Hexagonal SnMg2F6 from first principles

This crystal was built from SnZn2F6 (P-62m; itself a randomly generated crystal) by replacing Zn by Mg.

We optimised the atoms and lattice with plane-wave r2SCAN in VASP, keeping the symmetry. We then ran the hybrid HSE06@PBE (GPAW) on the result. For comparison we relaxed it with PBEsol (VASP) and the machine-learned potential SevenNet-0.

Computing times, on virtual CPUs of a shared Intel Xeon server
Method | k-points | One run
r2SCAN (VASP) | 7×7×6 | not given
PBEsol (VASP) | 7×7×6 | not given
SCAN (VASP) | 7×7×6 | not given
HSE06@PBE (GPAW) | 4×4×3 | 4.2 min on 2 CPUs
SevenNet-0 | n/a | under 1 s on 1 CPU
One run is the wall time to compute the 9-atom cell from scratch, at fixed geometry with those k-points, plus any analysis of its bands, orbitals and charges, which differs between methods.

Band gap (eV): r2SCAN gives 4.37, HSE06@PBE gives 5.19, PBEsol gives 3.86
Formation energy (eV/atom): r2SCAN gives −3.202, PBEsol gives −2.980, SevenNet-0 gives −2.955
Volume per atom (Å³): r2SCAN gives 13.49, PBEsol gives 13.54, SevenNet-0 gives 13.96
Bulk modulus (GPa): SevenNet-0 gives 58
Harmonic-mean electron mass (m_e): r2SCAN gives 0.615, PBEsol gives 0.592
Harmonic-mean hole mass (m_e): r2SCAN gives 3.02, PBEsol gives 2.88

In r2SCAN the gap is indirect; the valence edge is mainly F p and Sn s.

At 0 K, SevenNet-0 finds it unstable, with imaginary vibration in a supercell of 72 atoms (down to 36i cm⁻¹).

The crystal is hexagonal, P-62m (No. 189), with a = 5.087 Å, c = 5.417 Å. Its sites are F 6i (0, 0.6182, 0.223); Mg 2c (1/3, 2/3, 0); Sn 1b (0, 0, 1/2). Mg has 6 F at 1.99 Å; Sn has 6 F at 2.45 Å.